Relaxed structures from a DFT study of Ni on In's site in InAl7N8 (Cm)

They can include metastable forms and reference structures, such as a clean host or a free molecule. Learned potentials proposed many of the starting structures, and made any amorphous part.

A periodic cell (Al28In3N32Ni, charge -1, atomic moments summing to 1.8 μB), relaxed in r2SCAN:
64
Lattice="-5.0701 6.3149 5.4776 5.0701 6.3149 -5.4776 -5.1002 6.3149 -5.4806" pbc="T T T"
Al -0.029 11.059 -8.233
N -0.727 9.486 -7.445
Al -2.618 9.476 -7.31
Al -2.514 12.629 -7.306
N -0.595 12.63 -7.283
Al -2.618 15.783 -7.31
N -3.078 6.315 -5.464
N 1.899 6.315 -5.454
N -3.165 9.477 -5.456
In -0.004 9.465 -5.481
N 2.116 9.461 -5.464
In -5.092 12.629 -5.48
N -2.978 12.63 -5.471
N -3.164 15.782 -5.456
Al -0.043 6.315 -5.442
Al -5.117 9.429 -5.442
Al -0.033 12.63 -5.436
Al -5.116 15.83 -5.442
N -0.696 7.779 -4.471
N -5.704 7.923 -4.501
Al -2.6 7.865 -4.538
Al 2.589 7.866 -4.537
N -5.748 10.928 -4.468
Al -2.546 11.049 -4.522
N -0.664 11.159 -4.46
Al -2.546 14.21 -4.522
N -5.748 14.331 -4.469
N -5.704 17.337 -4.501
Al -5.099 7.886 -2.755
N -3.184 4.718 -2.703
Al -0.021 4.751 -2.732
N 1.904 4.757 -2.724
N -3.183 7.912 -2.703
Al -0.022 7.878 -2.732
N 1.904 7.872 -2.724
Al -5.106 11.032 -2.719
N -3.183 11.037 -2.71
Al -0.019 11.084 -2.697
Al -5.107 14.227 -2.719
N -3.183 14.223 -2.71
N -0.712 6.314 -1.958
N -5.797 9.459 -1.967
N -0.694 12.63 -1.92
Al -2.5 3.159 -1.824
N -0.58 3.16 -1.818
Al -2.604 6.315 -1.827
Al -2.499 9.471 -1.824
N -0.579 9.47 -1.818
Al -7.637 12.63 -1.791
N -5.691 12.63 -1.814
Al -2.57 12.63 -1.81
Ni -0.005 12.63 -0.052
N -3.144 6.315 0.033
In -5.073 9.48 -0.003
N -2.953 9.484 0.013
Al -7.67 11.08 0.939
Al -2.481 11.079 0.94
Al -2.529 4.727 0.963
N -5.734 7.786 1.017
Al -2.529 7.903 0.963
N -5.766 11.165 1.007
N -3.171 4.75 2.764
Al -5.089 7.86 2.781
N -3.171 7.88 2.764

A periodic cell (Al28In3N32Ni, charge +1, atomic moments summing to 1.7 μB), relaxed in r2SCAN:
64
Lattice="-5.0701 6.3149 5.4776 5.0701 6.3149 -5.4776 -5.1002 6.3149 -5.4806" pbc="T T T"
Al -0.007 11.081 -8.192
N -0.723 9.506 -7.466
Al -2.614 9.485 -7.319
Al -2.524 12.63 -7.298
N -0.598 12.63 -7.269
Al -2.613 15.774 -7.32
Al -0.054 6.314 -5.458
N 1.875 6.317 -5.458
N -3.161 9.474 -5.459
In -0.014 9.48 -5.481
N 2.115 9.455 -5.463
In -5.098 12.629 -5.478
N -2.987 12.629 -5.468
Al -5.084 15.813 -5.489
N -3.157 15.779 -5.46
Al -0.02 12.629 -5.421
N -5.711 7.823 -4.545
N -0.714 7.776 -4.49
Al -2.597 7.888 -4.527
Al 2.519 7.857 -4.543
N -5.742 10.893 -4.471
Al -2.547 11.057 -4.516
Al -2.544 14.199 -4.516
N -5.739 14.367 -4.471
N -5.692 17.437 -4.538
N -0.663 11.174 -4.429
N -3.181 4.719 -2.708
Al -0.024 4.761 -2.742
N 1.907 4.761 -2.733
Al -5.083 7.863 -2.721
N -3.185 7.911 -2.709
Al -0.026 7.87 -2.742
N 1.903 7.869 -2.733
Al -5.099 11.026 -2.718
N -3.173 11.047 -2.702
Al 0.005 11.062 -2.688
Al -5.099 14.234 -2.717
N -3.175 14.216 -2.703
N -0.71 6.315 -1.958
N -5.792 9.438 -1.989
Al -2.5 3.156 -1.825
N -0.578 3.164 -1.826
Al -2.593 6.315 -1.823
Al -2.499 9.475 -1.825
N -0.578 9.468 -1.825
Al -7.635 12.627 -1.836
N -5.706 12.63 -1.822
Al -2.598 12.634 -1.793
N -0.652 12.636 -1.786
Al 0.008 3.13 -0.009
N -3.132 6.317 0.035
In -5.079 9.465 -0.006
N -2.947 9.495 0.017
Ni -10.16 12.63 -0.005
N -8.229 12.615 -0.001
Al -2.545 11.097 0.935
Al -2.528 4.723 0.958
N -5.73 7.772 1.046
Al -2.525 7.909 0.96
Al -7.658 11.046 0.952
N -5.776 11.166 0.989
N -3.165 4.743 2.763
Al -5.065 7.887 2.787
N -3.164 7.886 2.764

A periodic cell (Al28In3N32Ni, charge +1, atomic moments summing to 3.4 μB), relaxed in r2SCAN:
64
Lattice="-5.0701 6.3149 5.4776 5.0701 6.3149 -5.4776 -5.1002 6.3149 -5.4806" pbc="T T T"
Al -0.023 11.069 -8.214
N -0.721 9.498 -7.458
Al -2.613 9.483 -7.317
Al -2.521 12.63 -7.304
N -0.598 12.629 -7.284
Al -2.613 15.776 -7.318
Ni -5.084 6.315 -5.475
N -3.153 6.315 -5.468
Al -0.04 6.315 -5.461
N 1.888 6.315 -5.452
Al -5.099 9.461 -5.474
N -3.158 9.482 -5.46
In -0.012 9.481 -5.482
N 2.117 9.454 -5.463
N -2.982 12.63 -5.473
Al -5.099 15.798 -5.474
N -3.159 15.778 -5.46
Al -0.02 12.63 -5.434
N -5.685 7.881 -4.562
N -5.686 17.379 -4.562
N -0.712 7.775 -4.486
Al -2.599 7.899 -4.52
Al 2.548 7.86 -4.544
N -5.745 10.914 -4.47
Al -2.549 11.061 -4.513
Al -2.55 14.199 -4.513
N -5.745 14.345 -4.469
N -0.662 11.176 -4.425
N -3.191 4.718 -2.709
Al -0.019 4.76 -2.741
N 1.911 4.759 -2.737
Al -5.094 7.875 -2.736
N -3.191 7.913 -2.709
Al -0.018 7.87 -2.74
N 1.911 7.871 -2.738
Al -5.104 11.032 -2.721
N -3.177 11.046 -2.702
Al 0.005 11.061 -2.681
Al -5.104 14.227 -2.721
N -3.177 14.212 -2.702
N -0.713 6.315 -1.967
N -5.791 9.447 -1.98
Al -2.502 3.154 -1.827
N -0.581 3.168 -1.824
Al -2.601 6.315 -1.825
Al -2.502 9.476 -1.826
N -0.58 9.462 -1.824
Al -7.634 12.63 -1.83
N -5.705 12.63 -1.813
Al -2.598 12.63 -1.791
N -0.662 12.629 -1.788
N -3.14 6.315 0.032
In 0.003 6.315 -0.004
In -5.083 9.463 -0.003
N -2.954 9.49 0.015
Al -2.523 11.084 0.935
Al -2.527 4.728 0.96
Al -2.527 7.902 0.96
Al -7.67 11.046 0.957
N -5.782 11.17 0.991
N -5.733 7.768 1.053
N -3.165 4.746 2.767
Al -5.065 7.883 2.797
N -3.165 7.884 2.767

A periodic cell (Al28In3N32Ni, charge +3), relaxed in r2SCAN:
64
Lattice="-5.0701 6.3149 5.4776 5.0701 6.3149 -5.4776 -5.1002 6.3149 -5.4806" pbc="T T T"
Al 0.004 11.096 -8.179
N -0.714 9.522 -7.477
Al -2.604 9.506 -7.329
Al -2.522 12.641 -7.303
N -0.595 12.639 -7.277
Al -2.603 15.773 -7.328
Ni -5.081 6.324 -5.47
N -3.24 6.324 -5.463
Al -0.064 6.326 -5.469
N 1.864 6.323 -5.457
N -3.151 9.502 -5.47
In -0.02 9.496 -5.486
N 2.119 9.46 -5.463
In -5.092 12.639 -5.487
N -2.984 12.639 -5.476
N -3.151 15.779 -5.469
N -5.667 7.82 -4.608
Al 2.488 7.862 -4.556
N -5.666 17.456 -4.608
N -0.73 7.784 -4.506
Al -2.601 7.956 -4.508
N -5.741 10.902 -4.475
Al -2.543 11.081 -4.514
Al -2.543 14.198 -4.515
N -5.74 14.376 -4.474
N -0.657 11.192 -4.408
Al -0.026 4.779 -2.754
Al -0.027 7.871 -2.754
N 1.913 7.877 -2.751
N -3.183 4.727 -2.711
N 1.914 4.775 -2.75
Al -5.066 7.868 -2.701
N -3.183 7.922 -2.711
Al -5.098 11.035 -2.724
Al 0.029 11.021 -2.69
N -3.165 11.062 -2.698
Al -5.098 14.245 -2.722
N -3.165 14.218 -2.699
N -0.707 6.325 -1.966
N -5.784 9.443 -2
Al -7.633 12.64 -1.884
Al -2.499 3.166 -1.826
N -0.578 3.189 -1.832
Al -2.588 6.325 -1.821
Al -2.498 9.483 -1.828
N -0.577 9.461 -1.832
N -5.717 12.639 -1.82
Al -2.651 12.64 -1.783
N -0.616 12.639 -1.697
Al 0.033 3.184 -0.039
N -3.13 6.326 0.033
In -5.09 9.467 -0.008
N -2.951 9.506 0.012
Al 0.033 9.462 -0.04
Al -5.08 6.326 0.061
Al -2.58 11.101 0.923
Al -2.527 4.736 0.952
Al -2.527 7.916 0.952
Al -7.669 11.009 0.971
N -5.798 11.182 0.971
N -5.727 7.773 1.072
N -3.158 4.748 2.766
Al -5.041 7.943 2.79
N -3.158 7.901 2.766

A periodic cell (Al28In3N32Ni, charge -3), relaxed in r2SCAN:
64
Lattice="-5.0701 6.3149 5.4776 5.0701 6.3149 -5.4776 -5.1002 6.3149 -5.4806" pbc="T T T"
Al -0.046 11.077 -8.255
N -0.732 9.508 -7.424
Al -2.616 9.489 -7.311
Al -2.51 12.638 -7.295
N -0.595 12.637 -7.25
Al -2.616 15.788 -7.309
Al -5.108 9.358 -5.452
In -0.005 9.496 -5.455
N 2.107 9.455 -5.475
In -5.084 12.635 -5.472
N -2.967 12.639 -5.456
N -2.898 6.324 -5.38
Al -0.129 6.324 -5.437
N 1.821 6.324 -5.439
N -3.144 9.499 -5.447
Al -0.03 12.64 -5.391
N -3.147 15.78 -5.446
Al -5.11 15.912 -5.448
Al 2.605 7.849 -4.551
N -5.729 7.926 -4.489
Al -2.594 7.889 -4.516
N -5.737 10.915 -4.495
Al -2.535 11.063 -4.492
Al -2.535 14.216 -4.492
N -5.739 14.357 -4.495
N -5.728 17.348 -4.491
N -0.687 7.815 -4.444
N -0.651 11.176 -4.4
Al -5.117 7.884 -2.774
N -3.195 4.723 -2.686
Al -0.018 4.754 -2.719
N 1.902 4.776 -2.712
N -3.195 7.925 -2.687
Al -0.016 7.895 -2.718
N 1.902 7.871 -2.71
Al -5.156 11.032 -2.724
N -3.244 11.029 -2.715
Al -5.157 14.243 -2.724
N -3.246 14.248 -2.715
Al -0.004 11.15 -2.562
N -0.715 6.325 -1.954
N -0.898 12.637 -1.951
N -5.802 9.454 -1.945
Al -2.511 3.156 -1.824
N -0.596 3.185 -1.814
Al -2.61 6.324 -1.827
Al -2.511 9.492 -1.824
N -0.595 9.465 -1.812
N -5.73 12.638 -1.833
Al -2.687 12.639 -1.793
Al -7.764 12.639 -1.749
N -3.136 6.322 0.036
In -5.076 9.464 0.022
N -2.963 9.506 0.003
Al -2.513 4.712 0.949
Al -2.514 7.933 0.947
Al -2.463 11.113 0.925
Al -7.665 11.073 0.963
N -5.759 11.148 1.033
N -5.721 7.788 1.079
N -3.141 4.723 2.726
N -3.139 7.925 2.724
Al -5.072 7.812 2.92
Ni -4.752 6.342 5.035

A periodic cell (Al28In3N32Ni, charge -2, atomic moments summing to 1 μB), relaxed in r2SCAN:
64
Lattice="-5.0701 6.3149 5.4776 5.0701 6.3149 -5.4776 -5.1002 6.3149 -5.4806" pbc="T T T"
Al -0.035 11.065 -8.218
N -0.729 9.49 -7.419
Al -2.618 9.481 -7.299
Al -2.511 12.636 -7.3
N -0.595 12.638 -7.263
Al -2.614 15.789 -7.314
N -3.001 6.317 -5.465
N 1.877 6.319 -5.453
In -0.003 9.48 -5.453
N 2.113 9.466 -5.471
In -5.087 12.647 -5.48
N -2.972 12.635 -5.463
N -3.148 15.779 -5.456
Al -5.107 15.898 -5.457
Al -0.063 6.321 -5.445
Al -5.124 9.405 -5.438
N -3.162 9.488 -5.449
Al -0.031 12.635 -5.414
N -0.698 7.787 -4.466
N -5.716 7.934 -4.51
Al -2.609 7.866 -4.541
Al 2.615 7.862 -4.55
N -5.741 10.937 -4.484
Al -2.533 11.055 -4.508
Al -2.539 14.218 -4.517
N -5.742 14.355 -4.483
N -0.651 11.17 -4.421
N -5.738 17.309 -4.444
Al -5.111 7.882 -2.786
N -3.186 4.725 -2.702
Al -0.022 4.76 -2.729
N 1.898 4.764 -2.708
N -3.191 7.916 -2.704
Al -0.02 7.883 -2.734
N 1.905 7.874 -2.722
Al -5.112 11.037 -2.731
N -3.193 11.044 -2.707
Al -5.116 14.245 -2.728
N -3.2 14.241 -2.715
Al -0.008 11.115 -2.608
N -0.715 6.322 -1.957
N -5.794 9.463 -1.973
N -0.747 12.679 -1.954
Al -2.502 3.166 -1.826
N -0.584 3.18 -1.819
Al -2.607 6.324 -1.83
Al -2.504 9.475 -1.826
N -0.595 9.454 -1.826
Al -7.641 12.629 -1.786
N -5.684 12.638 -1.831
Al -2.586 12.65 -1.805
Ni 0.102 12.392 -0.204
N -3.14 6.325 0.033
In -5.076 9.485 -0.009
N -2.961 9.493 0.011
Al -7.67 11.086 0.932
Al -2.485 11.091 0.947
Al -2.521 4.729 0.955
N -5.728 7.8 1.022
Al -2.521 7.919 0.961
N -5.76 11.165 1.013
N -3.151 4.751 2.749
Al -5.095 7.876 2.798
N -3.169 7.891 2.764

A periodic cell (Al28In3N32Ni, atomic moments summing to 2.6 μB), relaxed in r2SCAN:
64
Lattice="-5.0701 6.3149 5.4776 5.0701 6.3149 -5.4776 -5.1002 6.3149 -5.4806" pbc="T T T"
Al -0.023 11.061 -8.223
N -0.726 9.493 -7.455
Al -2.617 9.481 -7.316
Al -2.518 12.63 -7.308
N -0.595 12.63 -7.287
Al -2.617 15.778 -7.315
Ni -5.084 6.315 -5.476
N -3.128 6.315 -5.468
N 1.892 6.315 -5.453
Al -5.107 9.448 -5.463
N -3.162 9.481 -5.459
In -0.01 9.479 -5.481
N 2.114 9.462 -5.466
In -5.095 12.629 -5.482
N -2.98 12.63 -5.475
Al -5.107 15.811 -5.463
N -3.162 15.779 -5.458
Al -0.043 6.315 -5.449
Al -0.029 12.63 -5.43
N -0.702 7.779 -4.483
N -5.696 7.891 -4.539
Al -2.593 7.886 -4.533
Al 2.563 7.866 -4.548
N -5.746 10.918 -4.468
Al -2.547 11.057 -4.518
Al -2.548 14.203 -4.518
N -5.746 14.341 -4.468
N -5.697 17.369 -4.54
N -0.664 11.17 -4.437
N -3.185 4.719 -2.71
Al -0.021 4.756 -2.74
N 1.909 4.758 -2.736
Al -5.093 7.883 -2.745
N -3.185 7.911 -2.71
Al -0.021 7.874 -2.739
N 1.909 7.872 -2.736
Al -5.105 11.033 -2.718
N -3.179 11.044 -2.704
Al -0.01 11.073 -2.683
Al -5.105 14.226 -2.719
N -3.178 14.215 -2.704
N -0.709 6.315 -1.963
N -5.796 9.451 -1.978
Al -2.501 3.159 -1.827
N -0.579 3.165 -1.822
Al -2.598 6.315 -1.826
Al -2.5 9.471 -1.826
N -0.579 9.465 -1.822
Al -7.637 12.63 -1.814
N -5.702 12.63 -1.812
Al -2.582 12.63 -1.795
N -0.661 12.63 -1.811
N -3.142 6.315 0.032
In -5.081 9.466 -0.003
N -2.957 9.483 0.011
Al -7.663 11.059 0.944
Al -2.508 11.078 0.93
Al -2.529 4.727 0.961
N -5.734 7.774 1.041
Al -2.529 7.903 0.961
N -5.773 11.166 0.994
N -3.17 4.747 2.767
Al -5.08 7.871 2.795
N -3.17 7.883 2.767

A periodic cell (Al28In3N32Ni, charge +2, atomic moments summing to 0.9 μB), relaxed in r2SCAN:
64
Lattice="-5.0701 6.3149 5.4776 5.0701 6.3149 -5.4776 -5.1002 6.3149 -5.4806" pbc="T T T"
Al -0.001 11.088 -8.175
N -0.717 9.513 -7.467
Al -2.608 9.495 -7.322
Al -2.521 12.635 -7.297
N -0.596 12.635 -7.266
Al -2.609 15.773 -7.322
N -3.237 6.32 -5.461
Al -0.059 6.319 -5.461
N 1.876 6.317 -5.459
N 2.128 9.446 -5.457
Al -5.076 9.469 -5.502
N -3.156 9.489 -5.463
In -0.012 9.481 -5.481
In -5.094 12.633 -5.476
N -2.984 12.634 -5.47
Al -5.076 15.799 -5.501
N -3.156 15.78 -5.464
N -5.662 7.814 -4.552
N -5.66 17.455 -4.551
N -0.73 7.775 -4.496
Al -2.609 7.932 -4.504
Al 2.515 7.85 -4.543
N -5.739 10.894 -4.471
Al -2.543 11.07 -4.516
Al -2.543 14.199 -4.518
N -5.738 14.372 -4.47
N -0.658 11.176 -4.428
N -3.18 4.722 -2.697
Al -0.028 4.77 -2.744
N 1.911 4.768 -2.741
Al -5.072 7.866 -2.698
N -3.181 7.917 -2.697
Al -0.029 7.868 -2.744
N 1.91 7.871 -2.743
Al -5.103 11.031 -2.718
Al 0.017 11.041 -2.7
N -3.169 11.055 -2.699
Al -5.103 14.238 -2.717
N -3.169 14.213 -2.7
N -0.705 6.318 -1.956
N -5.787 9.441 -1.99
Al -7.653 12.635 -1.863
Al -2.497 3.155 -1.822
N -0.576 3.17 -1.828
Al -2.587 6.319 -1.812
Al -2.496 9.482 -1.822
N -0.576 9.468 -1.827
N -5.725 12.634 -1.813
Al -2.617 12.634 -1.793
N -0.616 12.635 -1.774
N -3.128 6.32 0.041
In -5.083 9.473 -0.004
N -2.943 9.507 0.02
Ni -0.01 12.634 -0.014
Al -5.084 6.318 0.06
Al -2.555 11.101 0.936
Al -2.524 4.725 0.957
N -5.728 7.776 1.048
Al -2.523 7.914 0.956
Al -7.679 11.022 0.972
N -5.8 11.179 0.982
N -3.161 4.743 2.763
Al -5.053 7.912 2.776
N -3.161 7.897 2.762

A periodic cell (Al28In3N32Ni, charge -2, atomic moments summing to 1 μB), relaxed in r2SCAN:
64
Lattice="-5.0701 6.3149 5.4776 5.0701 6.3149 -5.4776 -5.1002 6.3149 -5.4806" pbc="T T T"
Al -0.025 11.067 -8.24
N -0.712 9.489 -7.433
Al -2.601 9.477 -7.303
Al -2.498 12.632 -7.294
N -0.582 12.632 -7.26
Al -2.6 15.785 -7.302
N -2.966 6.318 -5.471
N 1.896 6.318 -5.45
In 0.011 9.473 -5.47
N 2.125 9.461 -5.466
In -5.075 12.632 -5.472
N -2.96 12.632 -5.457
Al -0.047 6.316 -5.441
Al -5.104 9.38 -5.438
N -3.143 9.482 -5.448
N -3.143 15.782 -5.448
Al -5.104 15.884 -5.437
N -0.673 7.787 -4.458
N -5.718 7.944 -4.465
Al -2.581 7.864 -4.542
Al 2.612 7.865 -4.531
N -5.725 10.922 -4.476
Al -2.523 11.049 -4.51
Al -2.524 14.215 -4.51
N -5.726 14.343 -4.477
N -5.717 17.327 -4.475
N -0.643 11.158 -4.439
Al -5.093 7.884 -2.755
N -3.173 4.723 -2.702
Al -0.007 4.754 -2.72
N 1.915 4.762 -2.707
N -3.171 7.912 -2.701
Al -0.007 7.884 -2.722
N 1.914 7.872 -2.709
Al -5.097 11.027 -2.721
N -3.18 11.034 -2.708
Al -5.098 14.235 -2.723
N -3.18 14.233 -2.708
Al -0.001 11.1 -2.648
N -0.7 6.319 -1.95
N -5.781 9.461 -1.949
N -0.723 12.629 -1.948
Al -2.486 3.163 -1.822
N -0.571 3.173 -1.812
Al -2.593 6.317 -1.826
Al -2.487 9.473 -1.823
N -0.571 9.464 -1.812
Al -7.623 12.632 -1.789
N -5.665 12.631 -1.828
Al -2.565 12.633 -1.804
N -3.125 6.316 0.037
In -5.057 9.477 0.013
N -2.943 9.489 0.011
Al -5.086 6.317 0.067
Al -7.653 11.086 0.937
Al -2.458 11.089 0.943
Al -2.506 4.72 0.962
N -5.713 7.79 1.041
Al -2.507 7.913 0.961
N -5.744 11.163 1.022
N -3.146 4.745 2.761
Al -5.071 7.849 2.835
N -3.144 7.887 2.759
Ni -4.941 6.342 5.328

A periodic cell (Al56In7N64Ni, charge -1, atomic moments summing to 1.8 μB), relaxed in r2SCAN:
128
Lattice="-10.1702 -6.3149 -0.003 10.1702 -6.3149 0.003 0.0301 -6.3149 10.9582" pbc="T T T"
In -5.075 -9.477 0.003
N -2.96 -9.485 0.007
Al -0.029 -9.53 0.033
N 1.927 -9.473 0.026
N -8.084 -6.315 0.021
Al -5.131 -6.315 0.04
N -3.162 -6.315 0.028
In -0.006 -6.315 0.001
N 2.109 -6.315 0.01
Al 5.052 -6.315 0.038
N 6.975 -6.315 0.024
In -5.075 -3.153 0.003
N 1.927 -3.157 0.026
N -2.96 -3.145 0.007
Al -0.029 -3.1 0.033
Al -2.487 -11.088 0.928
Al 2.515 -11.075 0.948
Al -7.655 -7.87 0.945
Al 7.683 -7.856 0.93
N -0.622 -11.038 0.958
N -0.656 -8.028 1.006
Al -2.535 -7.905 0.951
Al 2.537 -7.899 0.954
N -5.753 -7.787 1.016
N 4.413 -7.781 1.015
N -5.754 -4.842 1.017
N 4.413 -4.849 1.016
Al -2.535 -4.725 0.952
Al 2.537 -4.731 0.954
N -0.655 -4.602 1.006
N -0.622 -1.592 0.958
N -3.169 -11.074 2.75
Al -0.006 -11.066 2.706
Al -0.011 -7.921 2.749
Al 5.085 -7.873 2.748
Al 10.164 -7.879 2.709
Al 5.085 -4.757 2.748
Al -0.01 -4.709 2.749
Al 5.074 -11.066 2.755
N 1.913 -11.034 2.771
N -8.258 -7.911 2.768
Al -5.096 -7.879 2.752
N -3.177 -7.878 2.762
N 1.904 -7.911 2.767
N 7.001 -7.871 2.753
N -3.177 -4.751 2.762
N 1.904 -4.719 2.767
N -0.702 -9.491 3.505
N -5.788 -6.315 3.523
N 4.379 -6.315 3.522
N -0.702 -3.139 3.505
Al -2.485 -12.63 3.647
Al -7.577 -9.47 3.649
Al -2.59 -9.481 3.64
Al 7.58 -9.464 3.644
Al -2.491 -6.315 3.649
N -0.568 -12.63 3.672
Al 2.49 -12.63 3.652
N -5.652 -9.477 3.665
Al 2.593 -9.475 3.652
N 4.519 -9.467 3.668
N -0.57 -6.315 3.662
Al 2.488 -6.315 3.652
In -5.065 -12.63 5.475
N -2.951 -12.63 5.484
Al -0.005 -12.63 5.513
N 1.949 -12.63 5.509
N -8.037 -9.475 5.483
Al -5.089 -9.471 5.515
N -3.134 -9.473 5.502
In 0.018 -9.469 5.47
N 2.133 -9.47 5.486
Al 5.082 -9.473 5.518
N 7.036 -9.472 5.505
In -5.06 -6.315 5.476
N -2.947 -6.315 5.484
Al -0.007 -6.315 5.523
N 1.945 -6.315 5.507
In 0.018 -3.161 5.47
Al -2.519 -14.206 6.436
Al 2.563 -14.212 6.436
Al -7.612 -11.05 6.442
Al -2.519 -11.053 6.436
Al 7.656 -11.055 6.445
Al 2.563 -11.047 6.437
Al -2.514 -7.889 6.442
Al 2.559 -7.894 6.445
N -0.641 -14.097 6.493
N -0.641 -11.163 6.493
N -5.729 -10.936 6.493
N 4.444 -10.938 6.497
N -5.727 -8.006 6.494
N 4.441 -8.008 6.497
N -0.635 -7.778 6.511
N -0.636 -4.852 6.511
N -3.169 -14.226 8.241
Al 0.005 -14.194 8.239
N 1.921 -14.192 8.242
Al 5.095 -14.224 8.243
N -8.25 -11.069 8.244
Al 0.004 -11.066 8.24
N 1.921 -11.068 8.242
Al -5.088 -11.035 8.241
N -3.168 -11.034 8.241
Al 5.095 -11.035 8.243
N 7.009 -11.036 8.248
N -3.162 -7.908 8.245
N 1.92 -7.876 8.247
Al 5.083 -7.909 8.244
Al 10.167 -11.095 8.286
Al -0.003 -7.851 8.283
N -0.699 -12.63 9.001
N -5.781 -9.469 9.004
N 4.389 -9.475 9.007
Al -2.477 -15.79 9.134
N -0.562 -15.783 9.139
Al 2.497 -15.791 9.138
N -5.655 -12.629 9.145
Al -2.588 -12.63 9.133
Al 2.597 -12.63 9.136
N 4.514 -12.63 9.142
Al -2.477 -9.47 9.134
N -0.562 -9.477 9.139
Al 2.497 -9.469 9.138
N -0.687 -6.315 9.093
Al -7.598 -12.63 9.167
Al 7.621 -12.63 9.164
Ni -10.055 -12.629 10.922

A periodic cell (Al56In7N64Ni, charge +1, atomic moments summing to 1.7 μB), relaxed in r2SCAN:
128
Lattice="-10.1702 -6.3149 -0.003 10.1702 -6.3149 0.003 0.0301 -6.3149 10.9582" pbc="T T T"
In -5.084 -9.466 0.004
N -2.958 -9.483 0.012
Al -0.026 -9.491 0.008
N 1.915 -9.465 0.015
Al -5.122 -6.316 0.024
N -3.173 -6.312 0.025
N 2.115 -6.319 0.003
Al 5.049 -6.317 0.034
N 6.999 -6.315 0.033
Ni 10.148 -6.326 0.014
In -5.078 -3.168 0.006
N 1.926 -3.177 0.016
N -2.949 -3.141 0.017
Al -0.005 -3.146 0.011
Al -2.53 -11.074 0.943
N -0.607 -11.065 0.926
Al -7.7 -7.917 0.95
Al 7.641 -7.859 0.949
N -0.576 -1.566 0.937
Al 2.46 -11.035 0.953
N -0.66 -8.027 1.006
Al -2.539 -7.898 0.954
Al 2.543 -7.892 0.955
N -5.811 -7.766 0.992
N 4.423 -7.788 1.012
N -5.818 -4.868 0.987
N 4.425 -4.848 1.014
Al -2.532 -4.73 0.957
Al 2.547 -4.747 0.956
N -0.655 -4.604 1.006
Al -0.015 -11.064 2.746
Al 5.048 -11.074 2.743
Al -5.12 -7.873 2.74
N -3.197 -4.753 2.749
Al -0.006 -14.201 2.756
N -3.166 -11.071 2.751
N 1.891 -11.035 2.763
N -8.274 -7.915 2.764
N -3.197 -7.875 2.751
Al -0.009 -7.914 2.75
N 1.903 -7.911 2.76
Al 5.077 -7.875 2.753
N 7.006 -7.871 2.753
Al 5.08 -4.756 2.754
Al -0.007 -4.717 2.752
N 1.904 -4.721 2.762
N -0.713 -9.486 3.498
N -5.805 -6.315 3.516
N 4.379 -6.316 3.52
N -0.712 -3.145 3.5
Al -2.606 -9.47 3.644
Al 7.565 -9.473 3.648
Al -2.504 -6.315 3.648
Al -2.496 -12.628 3.659
N -0.578 -12.63 3.669
Al 2.48 -12.631 3.654
Al -7.58 -9.477 3.651
N -5.658 -9.473 3.657
Al 2.586 -9.469 3.652
N 4.511 -9.474 3.657
N -0.577 -6.315 3.666
Al 2.489 -6.316 3.652
N -2.957 -12.627 5.485
Al -0.009 -12.627 5.519
N 1.941 -12.629 5.503
N -8.044 -9.469 5.479
Al -5.088 -9.467 5.512
N -3.133 -9.464 5.505
In 0.009 -9.462 5.47
N 2.124 -9.475 5.48
Al 5.08 -9.476 5.514
N 7.035 -9.475 5.506
In -5.063 -6.314 5.469
N -2.947 -6.313 5.483
Al 0 -6.312 5.526
N 1.947 -6.314 5.505
In 5.102 -6.314 5.479
In 0.012 -3.161 5.472
Al -2.525 -14.204 6.434
Al 2.566 -14.208 6.432
Al 2.565 -11.051 6.431
Al 7.656 -11.055 6.442
Al -7.605 -11.043 6.423
Al -2.525 -11.05 6.435
Al -2.513 -7.883 6.441
Al 2.565 -7.9 6.425
N -0.646 -14.097 6.49
N -0.646 -11.156 6.49
N -5.728 -10.934 6.489
N 4.448 -10.94 6.496
N -5.72 -8.004 6.495
N 4.441 -8.009 6.491
N -0.632 -7.766 6.533
N -0.633 -4.858 6.531
N -3.175 -14.221 8.244
Al 0.009 -14.182 8.23
N 1.925 -14.187 8.239
Al 5.109 -14.215 8.239
N -8.234 -11.052 8.235
Al 0.012 -11.073 8.229
N 1.925 -11.074 8.238
Al -5.093 -11.03 8.236
N -3.174 -11.03 8.247
Al 5.106 -11.04 8.237
N 1.936 -7.893 8.236
Al 5.077 -7.912 8.238
Al 0.037 -17.355 8.271
N 7.038 -11.045 8.259
N -3.126 -7.893 8.258
Al 0.043 -7.895 8.273
N -0.698 -12.627 9.001
N -5.764 -9.46 9.006
N 4.405 -9.482 9.005
Al -2.478 -15.777 9.131
N -0.56 -15.771 9.138
Al 2.515 -15.772 9.13
Al -7.62 -12.633 9.105
Al -2.585 -12.627 9.129
Al 2.611 -12.631 9.129
N 4.533 -12.629 9.144
Al -2.471 -9.474 9.133
N -0.554 -9.479 9.142
Al 2.518 -9.49 9.126
N -5.692 -12.629 9.155
Al 7.611 -12.621 9.179
N -0.575 -6.298 9.17
N -8.254 -12.655 10.94
In 0.034 -12.633 10.956
